Relaxed structures from a DFT study of Mn at the coincidence interface of Ir(111) with Ti-terminated TiN(111)

They can include metastable forms and reference structures, such as a clean host or a free molecule. Learned potentials proposed many of the starting structures, and made any amorphous part.

A periodic cell (Ir95MnN39Ti52, net moment 2.9 μB), relaxed in r2SCAN with the first 42 atoms held:
187
Lattice="10.8748 0 0 -5.4374 9.4178 0 5.4374 -3.1393 22.7769" pbc="T T T"
N 8.325 -2.415 18.509
N 11.258 -1.698 18.538
N 14.237 -1.001 18.509
N 6.295 -0.256 18.518
N 9.211 0.513 18.538
N 12.149 1.181 18.538
N 10.056 3.412 18.509
N 2.066 4.091 18.518
N 7.945 5.579 18.518
N -0.002 6.277 18.484
N 4.222 1.892 18.575
N 7.121 2.71 18.575
N 4.963 4.812 18.575
Ti 12.946 -2.128 19.702
Ti 5.066 -1.48 19.694
Ti 7.995 -0.733 19.702
Ti 10.873 -0.001 19.678
Ti 2.955 0.66 19.691
Ti 5.984 1.402 19.691
Ti 8.822 2.229 19.691
Ti 11.678 2.857 19.702
Ti 3.658 3.531 19.691
Ti 6.664 4.481 19.691
Ti 9.62 5.127 19.694
Ti 1.621 5.767 19.694
Ti 4.53 6.526 19.691
Ir 9.544 -0.803 21.832
Ir 12.232 -0.751 21.832
Ir 10.843 1.551 21.832
Ir -0.002 6.277 21.841
Ir 4.015 -0.765 21.875
Ir 6.721 -0.771 21.879
Ir 8.104 1.493 21.891
Ir 2.676 1.65 21.891
Ir 9.526 3.86 21.875
Ir 1.407 3.979 21.879
Ir 8.178 6.206 21.879
Ir 2.766 6.319 21.875
Ir 5.526 6.272 21.891
Ir 5.365 1.597 22.014
Ir 6.806 3.848 22.014
Ir 4.136 3.97 22.014
Ir -0.026 1.563 1.384
Ir 2.701 1.571 1.368
Ir 5.458 1.571 1.368
Ir 8.158 1.559 1.368
Ir -1.408 3.925 1.405
Ir 1.318 3.899 1.399
Ir 4.064 3.903 1.368
Ir 6.779 3.945 1.367
Ir 2.737 6.241 1.405
Ir -2.726 6.325 1.4
Ir -0.003 6.28 1.444
Ir 5.441 6.29 1.369
Ir 1.396 8.614 1.399
Ir 4.091 8.62 1.384
Ir -4.079 8.657 1.384
Ir -1.342 8.672 1.404
Ir 1.35 0.796 3.59
Ir 4.077 0.802 3.6
Ir 6.795 0.784 3.598
Ir 9.506 0.779 3.592
Ir -0.024 3.129 3.595
Ir 2.71 3.141 3.598
Ir 5.433 3.142 3.594
Ir 8.137 3.137 3.601
Ir -1.373 5.501 3.613
Ir 1.355 5.485 3.612
Ir 4.084 5.485 3.6
Ir 6.793 5.499 3.597
Ir 2.735 7.839 3.594
Ir 5.441 7.85 3.592
Ir -2.726 7.875 3.595
Ir 0.003 7.857 3.611
Ir 2.716 0.002 5.814
Ir 5.45 0.005 5.814
Ir 8.165 0.004 5.812
Ir 10.87 0.004 5.819
Ir 1.348 2.346 5.813
Ir 4.076 2.35 5.824
Ir 6.797 2.365 5.823
Ir 9.51 2.362 5.814
Ir -0.012 4.71 5.815
Ir 2.707 4.696 5.815
Ir 5.424 4.713 5.823
Ir 8.14 4.728 5.816
Ir -1.364 7.075 5.814
Ir 1.359 7.062 5.813
Ir 4.07 7.066 5.814
Ir 6.784 7.08 5.813
Ir 6.835 -0.768 8.002
Ir 9.521 -0.802 8.042
Ir 12.243 -0.76 8.043
Ir 4.105 -0.747 8.007
Ir 2.728 1.572 8.044
Ir 5.456 1.582 8.034
Ir 8.146 1.591 8.042
Ir 10.844 1.578 8.043
Ir 1.341 3.887 8.004
Ir 4.067 3.905 8.034
Ir 6.773 3.946 8.035
Ir 9.468 3.945 8.008
Ir 2.721 6.24 8.004
Mn -0.01 6.285 7.953
Ir 5.418 6.271 8.042
Ir 8.116 6.315 8.003
Ir 1.271 5.476 10.144
Ir 0.052 7.805 10.144
Ir -1.356 5.58 10.151
Ir 1.326 0.808 10.349
Ir 4.141 0.78 10.312
Ir 6.85 0.773 10.318
Ir 9.508 0.759 10.344
Ir 2.666 3.106 10.32
Ir 5.432 3.146 10.344
Ir -0.09 3.165 10.289
Ir 8.124 3.213 10.312
Ir 4.02 5.447 10.309
Ir 6.77 5.559 10.322
Ir 2.732 7.774 10.283
Ir -2.667 7.917 10.29
Ir 5.458 7.871 10.346
Ti 4.89 -1.407 12.479
Ti 7.922 -0.668 12.495
Ti 10.873 -0.008 12.505
Ti 2.877 0.727 12.486
Ti 5.804 1.474 12.494
Ti 8.798 2.122 12.484
Ti 0.899 2.879 12.496
Ti 3.814 3.641 12.495
Ti 6.69 4.284 12.495
Ti 9.64 4.925 12.478
Ti 1.786 5.869 12.477
Ti 4.636 6.549 12.485
Ti 7.488 7.185 12.495
N 9.598 -1.189 13.645
N 12.534 -0.519 13.647
N 10.485 1.69 13.646
N 0.469 4.596 13.6
N -1.686 6.705 13.601
N 1.218 7.513 13.597
N 4.577 0.248 13.666
N 7.508 0.993 13.677
N 2.545 2.409 13.677
N 5.436 3.135 13.705
N 8.364 3.833 13.667
N 3.369 5.318 13.668
N 6.255 6 13.678
Ti 6.262 -0.24 14.841
Ti 2.1 4.107 14.844
Ti 7.946 5.538 14.843
Ti -0.001 6.273 14.793
Ti 11.276 -1.701 14.869
Ti 3.331 -0.982 14.852
Ti 9.201 0.495 14.868
Ti 12.14 1.193 14.869
Ti 4.187 1.921 14.862
Ti 7.111 2.661 14.86
Ti 10.052 3.371 14.852
Ti 5.01 4.824 14.861
Ti 2.924 7.015 14.85
N 12.957 -2.189 16.086
N 5.015 -1.458 16.07
N 7.938 -0.716 16.085
N 10.873 -0.004 16.093
N 2.933 0.707 16.099
N 5.858 1.448 16.111
N 8.791 2.182 16.098
N 11.724 2.894 16.085
N 3.764 3.614 16.111
N 6.687 4.344 16.111
N 9.625 5.068 16.071
N 1.668 5.797 16.07
N 4.583 6.517 16.099
Ti 6.684 -1.929 17.323
Ti 9.605 -1.201 17.316
Ti 12.545 -0.502 17.317
Ti 4.609 0.23 17.341
Ti 7.541 0.975 17.33
Ti 10.469 1.694 17.315
Ti 2.508 2.394 17.331
Ti 8.365 3.874 17.341
Ti 0.425 4.588 17.324
Ti 3.333 5.305 17.34
Ti 6.257 6.042 17.331
Ti 9.199 6.748 17.325
Ti 5.436 3.137 17.378

A periodic cell (Ir95MnN39Ti52, net moment 3.2 μB), relaxed in r2SCAN with the first 42 atoms held:
187
Lattice="10.8748 0 0 -5.4374 9.4178 0 5.4374 -3.1393 22.7769" pbc="T T T"
N 8.325 -2.415 18.509
N 11.258 -1.698 18.538
N 14.237 -1.001 18.509
N 6.295 -0.256 18.518
N 9.211 0.513 18.538
N 12.149 1.181 18.538
N 10.056 3.412 18.509
N 2.066 4.091 18.518
N 7.945 5.579 18.518
N -0.002 6.277 18.484
N 4.222 1.892 18.575
N 7.121 2.71 18.575
N 4.963 4.812 18.575
Ti 12.946 -2.128 19.702
Ti 5.066 -1.48 19.694
Ti 7.995 -0.733 19.702
Ti 10.873 -0.001 19.678
Ti 2.955 0.66 19.691
Ti 5.984 1.402 19.691
Ti 8.822 2.229 19.691
Ti 11.678 2.857 19.702
Ti 3.658 3.531 19.691
Ti 6.664 4.481 19.691
Ti 9.62 5.127 19.694
Ti 1.621 5.767 19.694
Ti 4.53 6.526 19.691
Ir 9.544 -0.803 21.832
Ir 12.232 -0.751 21.832
Ir 10.843 1.551 21.832
Ir -0.002 6.277 21.841
Ir 4.015 -0.765 21.875
Ir 6.721 -0.771 21.879
Ir 8.104 1.493 21.891
Ir 2.676 1.65 21.891
Ir 9.526 3.86 21.875
Ir 1.407 3.979 21.879
Ir 8.178 6.206 21.879
Ir 2.766 6.319 21.875
Ir 5.526 6.272 21.891
Ir 5.365 1.597 22.014
Ir 6.806 3.848 22.014
Ir 4.136 3.97 22.014
Ir -0.027 1.558 1.379
Ir 2.699 1.57 1.365
Ir 5.457 1.571 1.37
Ir 8.159 1.557 1.366
Ir -1.411 3.922 1.408
Ir 1.321 3.896 1.404
Ir 4.063 3.903 1.365
Ir 6.778 3.946 1.365
Ir 2.737 6.243 1.406
Ir -2.729 6.326 1.4
Ir -0.004 6.286 1.445
Ir 5.44 6.292 1.369
Ir 1.397 8.614 1.398
Ir 4.093 8.621 1.381
Ir -4.082 8.659 1.38
Ir -1.344 8.671 1.404
Ir 1.349 0.795 3.591
Ir 4.078 0.804 3.597
Ir 6.792 0.787 3.596
Ir 9.503 0.78 3.593
Ir -0.027 3.133 3.6
Ir 2.704 3.141 3.588
Ir 5.431 3.138 3.594
Ir 8.138 3.14 3.591
Ir -1.378 5.499 3.61
Ir 1.356 5.483 3.609
Ir 4.085 5.482 3.599
Ir 6.789 5.497 3.597
Ir 2.729 7.839 3.6
Ir 5.44 7.85 3.592
Ir -2.723 7.873 3.6
Ir 0.003 7.854 3.602
Ir 2.721 0.011 5.818
Ir 5.446 0.017 5.814
Ir 8.158 0.012 5.815
Ir 10.868 0.006 5.82
Ir 1.352 2.346 5.81
Ir 4.079 2.348 5.822
Ir 6.785 2.357 5.831
Ir 9.499 2.36 5.814
Ir -0.017 4.703 5.806
Ir 2.709 4.688 5.809
Ir 5.422 4.701 5.825
Ir 8.131 4.718 5.811
Ir -1.368 7.081 5.8
Ir 1.358 7.065 5.797
Ir 4.07 7.063 5.817
Ir 6.778 7.077 5.814
Ir 4.104 -0.753 8.004
Ir 6.833 -0.783 7.999
Ir 9.519 -0.798 8.043
Ir 12.242 -0.758 8.044
Ir 2.725 1.575 8.037
Ir 8.145 1.581 8.039
Ir 10.847 1.573 8.044
Ir 1.334 3.891 8.005
Ir 4.069 3.907 8.027
Ir 6.766 3.94 8.026
Ir 9.461 3.946 8.011
Ir 2.713 6.239 8.008
Ir -0.012 6.29 7.967
Ir 5.42 6.264 8.045
Ir 8.123 6.317 8.004
Mn 5.456 1.582 8.057
Ir 1.289 5.46 10.17
Ir -1.384 5.576 10.171
Ir 0.055 7.842 10.161
Ir 4.149 0.793 10.304
Ir 6.853 0.756 10.331
Ir -0.098 3.15 10.289
Ir 2.675 3.104 10.3
Ir 8.116 3.206 10.296
Ir 4.017 5.447 10.31
Ir 6.775 5.565 10.319
Ir 2.747 7.774 10.289
Ir -2.678 7.934 10.296
Ir 5.458 7.873 10.343
Ir 1.324 0.81 10.361
Ir 9.512 0.754 10.352
Ir 5.434 3.145 10.36
Ti 4.897 -1.42 12.497
Ti 7.924 -0.665 12.495
Ti 10.876 -0.006 12.506
Ti 2.882 0.721 12.475
Ti 5.801 1.479 12.487
Ti 8.802 2.124 12.482
Ti 0.903 2.882 12.492
Ti 3.812 3.642 12.497
Ti 6.692 4.286 12.494
Ti 9.651 4.933 12.493
Ti 1.782 5.872 12.495
Ti 4.637 6.549 12.483
Ti 7.493 7.181 12.492
N 9.6 -1.187 13.646
N 12.538 -0.519 13.646
N 10.489 1.692 13.645
N 0.475 4.597 13.611
N -1.686 6.701 13.612
N 1.218 7.517 13.607
N 4.579 0.244 13.662
N 7.511 0.996 13.674
N 2.547 2.405 13.671
N 5.437 3.137 13.701
N 8.366 3.834 13.664
N 3.372 5.321 13.671
N 6.256 6 13.678
Ti 6.264 -0.235 14.84
Ti 2.103 4.104 14.847
Ti 7.946 5.537 14.844
Ti 0.001 6.273 14.809
Ti 11.277 -1.701 14.87
Ti 3.331 -0.982 14.855
Ti 9.205 0.496 14.87
Ti 12.142 1.196 14.867
Ti 4.189 1.918 14.858
Ti 7.112 2.662 14.858
Ti 10.054 3.37 14.853
Ti 5.011 4.824 14.863
Ti 2.927 7.017 14.852
N 12.957 -2.189 16.087
N 5.016 -1.456 16.072
N 7.94 -0.714 16.085
N 10.874 -0.003 16.092
N 2.934 0.707 16.098
N 5.858 1.449 16.111
N 8.791 2.183 16.098
N 11.726 2.894 16.086
N 3.766 3.613 16.111
N 6.687 4.344 16.112
N 9.625 5.067 16.074
N 1.671 5.796 16.074
N 4.585 6.518 16.099
Ti 6.685 -1.928 17.324
Ti 9.606 -1.201 17.317
Ti 12.545 -0.502 17.316
Ti 4.61 0.229 17.34
Ti 7.542 0.976 17.331
Ti 10.47 1.694 17.315
Ti 2.51 2.393 17.33
Ti 8.366 3.874 17.341
Ti 0.425 4.587 17.325
Ti 3.333 5.306 17.341
Ti 6.257 6.042 17.331
Ti 9.198 6.749 17.326
Ti 5.436 3.137 17.378

A periodic cell (Ir95MnN39Ti52, net moment 3.1 μB), relaxed in r2SCAN with the first 42 atoms held:
187
Lattice="10.8748 0 0 -5.4374 9.4178 0 5.4374 -3.1393 22.7769" pbc="T T T"
N 8.325 -2.415 18.509
N 11.258 -1.698 18.538
N 14.237 -1.001 18.509
N 6.295 -0.256 18.518
N 9.211 0.513 18.538
N 12.149 1.181 18.538
N 10.056 3.412 18.509
N 2.066 4.091 18.518
N 7.945 5.579 18.518
N -0.002 6.277 18.484
N 4.222 1.892 18.575
N 7.121 2.71 18.575
N 4.963 4.812 18.575
Ti 12.946 -2.128 19.702
Ti 5.066 -1.48 19.694
Ti 7.995 -0.733 19.702
Ti 10.873 -0.001 19.678
Ti 2.955 0.66 19.691
Ti 5.984 1.402 19.691
Ti 8.822 2.229 19.691
Ti 11.678 2.857 19.702
Ti 3.658 3.531 19.691
Ti 6.664 4.481 19.691
Ti 9.62 5.127 19.694
Ti 1.621 5.767 19.694
Ti 4.53 6.526 19.691
Ir 9.544 -0.803 21.832
Ir 12.232 -0.751 21.832
Ir 10.843 1.551 21.832
Ir -0.002 6.277 21.841
Ir 4.015 -0.765 21.875
Ir 6.721 -0.771 21.879
Ir 8.104 1.493 21.891
Ir 2.676 1.65 21.891
Ir 9.526 3.86 21.875
Ir 1.407 3.979 21.879
Ir 8.178 6.206 21.879
Ir 2.766 6.319 21.875
Ir 5.526 6.272 21.891
Ir 5.365 1.597 22.014
Ir 6.806 3.848 22.014
Ir 4.136 3.97 22.014
Ir -0.025 1.558 1.379
Ir 2.702 1.569 1.366
Ir 5.459 1.57 1.367
Ir 8.161 1.557 1.368
Ir -1.406 3.922 1.405
Ir 1.318 3.897 1.402
Ir 4.064 3.901 1.366
Ir 6.78 3.942 1.367
Ir 2.737 6.241 1.404
Ir -2.722 6.322 1.405
Ir -0.002 6.279 1.442
Ir 5.438 6.289 1.374
Ir 1.397 8.613 1.4
Ir 4.094 8.621 1.38
Ir -4.081 8.66 1.383
Ir -1.339 8.67 1.405
Ir 1.353 0.789 3.586
Ir 4.077 0.803 3.6
Ir 6.798 0.784 3.597
Ir 9.509 0.779 3.594
Ir -0.02 3.134 3.603
Ir 2.71 3.138 3.597
Ir 5.433 3.14 3.595
Ir 8.138 3.135 3.601
Ir -1.38 5.501 3.603
Ir 1.36 5.479 3.609
Ir 4.092 5.484 3.591
Ir 6.792 5.497 3.596
Ir 2.731 7.835 3.6
Ir 5.442 7.849 3.593
Ir -2.721 7.871 3.599
Ir 0.006 7.856 3.611
Ir 2.714 0.008 5.816
Ir 5.452 0.008 5.813
Ir 8.171 0.005 5.815
Ir 10.876 0.006 5.818
Ir 1.354 2.353 5.828
Ir 4.072 2.352 5.825
Ir 6.798 2.364 5.823
Ir 9.516 2.361 5.82
Ir -0.007 4.7 5.808
Ir 2.712 4.691 5.813
Ir 5.423 4.712 5.817
Ir 8.139 4.723 5.811
Ir -1.367 7.071 5.801
Ir 1.366 7.054 5.804
Ir 4.075 7.057 5.814
Ir 6.781 7.077 5.816
Ir 4.111 -0.76 8.011
Ir 6.835 -0.79 8.007
Ir 9.524 -0.808 8.043
Ir 12.241 -0.756 8.043
Ir 2.741 1.563 8.043
Ir 5.451 1.581 8.033
Ir 8.148 1.585 8.043
Ir 10.845 1.57 8.044
Mn 1.331 3.875 8.012
Ir 4.076 3.899 8.028
Ir 6.768 3.938 8.031
Ir 9.464 3.944 8.011
Ir 2.713 6.23 8.004
Ir -0.012 6.286 7.964
Ir 5.421 6.263 8.04
Ir 8.132 6.314 8.005
Ir 1.287 5.403 10.153
Ir -1.372 5.557 10.173
Ir 0.065 7.816 10.178
Ir 4.15 0.763 10.314
Ir 6.849 0.761 10.301
Ir -0.111 3.135 10.311
Ir 2.657 3.106 10.305
Ir 8.118 3.204 10.307
Ir 4.006 5.433 10.296
Ir 6.774 5.553 10.307
Ir 2.747 7.762 10.293
Ir -2.674 7.921 10.29
Ir 5.459 7.868 10.347
Ir 9.502 0.74 10.353
Ir 1.322 0.811 10.352
Ir 5.429 3.137 10.352
Ti 4.891 -1.412 12.497
Ti 7.918 -0.666 12.492
Ti 10.872 -0.006 12.506
Ti 2.877 0.722 12.485
Ti 5.804 1.472 12.492
Ti 8.8 2.124 12.482
Ti 0.903 2.891 12.494
Ti 3.813 3.638 12.484
Ti 6.689 4.283 12.493
Ti 9.642 4.937 12.501
Ti 1.779 5.883 12.474
Ti 4.634 6.55 12.478
Ti 7.487 7.182 12.492
N 9.596 -1.189 13.643
N 12.533 -0.52 13.646
N 10.487 1.693 13.645
N 0.471 4.602 13.608
N -1.688 6.703 13.611
N 1.214 7.518 13.607
N 4.576 0.25 13.668
N 7.509 0.995 13.674
N 2.546 2.408 13.67
N 5.434 3.135 13.7
N 8.364 3.833 13.667
N 3.364 5.321 13.659
N 6.253 5.999 13.674
Ti 6.262 -0.235 14.843
Ti 2.101 4.108 14.84
Ti 7.941 5.537 14.845
Ti 0.001 6.273 14.807
Ti 2.925 7.016 14.849
Ti 11.276 -1.702 14.867
Ti 3.329 -0.983 14.854
Ti 9.2 0.495 14.869
Ti 12.14 1.193 14.868
Ti 4.186 1.923 14.861
Ti 7.112 2.662 14.859
Ti 10.053 3.369 14.854
Ti 5.008 4.825 14.857
N 12.955 -2.189 16.087
N 5.014 -1.456 16.073
N 7.938 -0.715 16.085
N 10.873 -0.004 16.091
N 2.932 0.708 16.098
N 5.857 1.45 16.111
N 8.79 2.182 16.098
N 11.725 2.894 16.085
N 3.764 3.615 16.11
N 6.684 4.344 16.111
N 9.623 5.067 16.073
N 1.67 5.797 16.072
N 4.583 6.517 16.097
Ti 6.684 -1.928 17.323
Ti 9.605 -1.201 17.315
Ti 12.545 -0.502 17.317
Ti 4.609 0.229 17.341
Ti 7.541 0.975 17.331
Ti 10.47 1.695 17.315
Ti 2.508 2.395 17.331
Ti 8.366 3.875 17.341
Ti 0.425 4.587 17.324
Ti 3.332 5.305 17.338
Ti 6.256 6.042 17.33
Ti 9.198 6.749 17.326
Ti 5.436 3.137 17.376

A periodic cell (Ir95MnN39Ti52, net moment 3.1 μB), relaxed in r2SCAN with the first 42 atoms held:
187
Lattice="10.8748 0 0 -5.4374 9.4178 0 5.4374 -3.1393 22.7769" pbc="T T T"
N 8.325 -2.415 18.509
N 11.258 -1.698 18.538
N 14.237 -1.001 18.509
N 6.295 -0.256 18.518
N 9.211 0.513 18.538
N 12.149 1.181 18.538
N 10.056 3.412 18.509
N 2.066 4.091 18.518
N 7.945 5.579 18.518
N -0.002 6.277 18.484
N 4.222 1.892 18.575
N 7.121 2.71 18.575
N 4.963 4.812 18.575
Ti 12.946 -2.128 19.702
Ti 5.066 -1.48 19.694
Ti 7.995 -0.733 19.702
Ti 10.873 -0.001 19.678
Ti 2.955 0.66 19.691
Ti 5.984 1.402 19.691
Ti 8.822 2.229 19.691
Ti 11.678 2.857 19.702
Ti 3.658 3.531 19.691
Ti 6.664 4.481 19.691
Ti 9.62 5.127 19.694
Ti 1.621 5.767 19.694
Ti 4.53 6.526 19.691
Ir 9.544 -0.803 21.832
Ir 12.232 -0.751 21.832
Ir 10.843 1.551 21.832
Ir -0.002 6.277 21.841
Ir 4.015 -0.765 21.875
Ir 6.721 -0.771 21.879
Ir 8.104 1.493 21.891
Ir 2.676 1.65 21.891
Ir 9.526 3.86 21.875
Ir 1.407 3.979 21.879
Ir 8.178 6.206 21.879
Ir 2.766 6.319 21.875
Ir 5.526 6.272 21.891
Ir 5.365 1.597 22.014
Ir 6.806 3.848 22.014
Ir 4.136 3.97 22.014
Ir -0.023 1.557 1.384
Ir 2.7 1.569 1.367
Ir 5.456 1.571 1.365
Ir 8.156 1.554 1.371
Ir -1.406 3.928 1.409
Ir 1.318 3.897 1.4
Ir 4.062 3.901 1.368
Ir 6.777 3.944 1.366
Ir 2.736 6.241 1.407
Ir -2.728 6.324 1.4
Ir -0.004 6.278 1.442
Ir 5.44 6.291 1.369
Ir 1.396 8.611 1.399
Ir 4.094 8.618 1.381
Ir -4.082 8.657 1.379
Ir -1.343 8.669 1.408
Ir 1.346 0.795 3.588
Ir 4.077 0.798 3.601
Ir 6.8 0.787 3.586
Ir 9.505 0.777 3.591
Ir -0.026 3.131 3.6
Ir 2.711 3.135 3.598
Ir 5.431 3.136 3.595
Ir 8.133 3.134 3.6
Ir -1.378 5.491 3.604
Ir 1.357 5.483 3.611
Ir 4.084 5.481 3.598
Ir 6.789 5.497 3.597
Ir 2.727 7.837 3.6
Ir 5.44 7.848 3.592
Ir -2.722 7.87 3.599
Ir 0 7.86 3.61
Ir 2.719 -0.001 5.822
Ir 5.441 0.002 5.826
Ir 8.159 0.007 5.81
Ir 10.87 0.002 5.815
Ir 1.348 2.335 5.813
Ir 4.074 2.337 5.828
Ir 6.792 2.357 5.819
Ir 9.503 2.356 5.817
Ir -0.021 4.703 5.8
Ir 2.708 4.687 5.814
Ir 5.422 4.708 5.822
Ir 8.134 4.724 5.81
Ir -1.37 7.078 5.803
Ir 1.357 7.064 5.804
Ir 4.071 7.062 5.817
Ir 6.784 7.079 5.814
Mn 4.1 -0.761 8.017
Ir 6.84 -0.784 7.999
Ir 9.517 -0.803 8.042
Ir 12.224 -0.765 8.038
Ir 2.723 1.572 8.046
Ir 5.45 1.584 8.028
Ir 8.136 1.581 8.043
Ir 10.847 1.568 8.042
Ir 1.328 3.889 8.005
Ir 4.068 3.895 8.035
Ir 6.768 3.939 8.031
Ir 9.465 3.951 8.01
Ir 2.708 6.235 8.009
Ir -0.009 6.279 7.967
Ir 5.421 6.27 8.043
Ir 8.119 6.314 8
Ir 1.289 5.454 10.177
Ir -1.382 5.586 10.171
Ir 0.045 7.839 10.155
Ir 1.332 0.799 10.347
Ir 4.143 0.768 10.318
Ir 6.836 0.761 10.304
Ir 9.507 0.754 10.347
Ir -0.095 3.15 10.29
Ir 2.661 3.109 10.319
Ir 8.123 3.213 10.301
Ir 4.017 5.445 10.299
Ir 6.772 5.561 10.313
Ir 2.749 7.771 10.293
Ir -2.661 7.934 10.276
Ir 5.43 3.148 10.354
Ir 5.456 7.869 10.357
Ti 4.886 -1.405 12.485
Ti 7.923 -0.666 12.495
Ti 10.873 -0.007 12.507
Ti 2.877 0.728 12.49
Ti 5.81 1.478 12.493
Ti 8.803 2.125 12.481
Ti 0.904 2.885 12.494
Ti 3.816 3.647 12.493
Ti 6.693 4.286 12.493
Ti 9.648 4.933 12.492
Ti 1.783 5.872 12.494
Ti 4.635 6.55 12.483
Ti 7.489 7.184 12.473
N 9.599 -1.187 13.645
N 12.535 -0.518 13.644
N 10.488 1.693 13.646
N 0.474 4.6 13.61
N -1.687 6.704 13.606
N 1.213 7.519 13.601
N 4.577 0.252 13.665
N 7.509 0.997 13.673
N 2.547 2.411 13.677
N 5.438 3.138 13.703
N 8.367 3.835 13.665
N 3.372 5.322 13.67
N 6.261 6.004 13.674
Ti 3.331 -0.983 14.849
Ti 6.262 -0.236 14.841
Ti 2.104 4.107 14.846
Ti 7.945 5.539 14.841
Ti 0 6.276 14.804
Ti 11.28 -1.7 14.864
Ti 9.202 0.498 14.867
Ti 12.141 1.196 14.87
Ti 4.189 1.923 14.862
Ti 7.114 2.664 14.861
Ti 10.053 3.372 14.853
Ti 5.011 4.825 14.861
Ti 2.928 7.018 14.854
N 12.957 -2.188 16.085
N 5.015 -1.456 16.071
N 7.939 -0.714 16.085
N 10.873 -0.003 16.091
N 2.934 0.707 16.098
N 5.858 1.45 16.11
N 8.791 2.183 16.098
N 11.726 2.895 16.086
N 3.766 3.615 16.112
N 6.688 4.346 16.111
N 9.624 5.069 16.072
N 1.67 5.799 16.073
N 4.586 6.519 16.099
Ti 6.684 -1.928 17.323
Ti 9.606 -1.201 17.316
Ti 12.546 -0.501 17.317
Ti 4.609 0.23 17.34
Ti 7.542 0.975 17.33
Ti 10.469 1.695 17.316
Ti 2.509 2.395 17.332
Ti 8.366 3.875 17.341
Ti 0.426 4.587 17.324
Ti 3.333 5.306 17.341
Ti 6.256 6.042 17.329
Ti 9.198 6.75 17.325
Ti 5.436 3.138 17.378
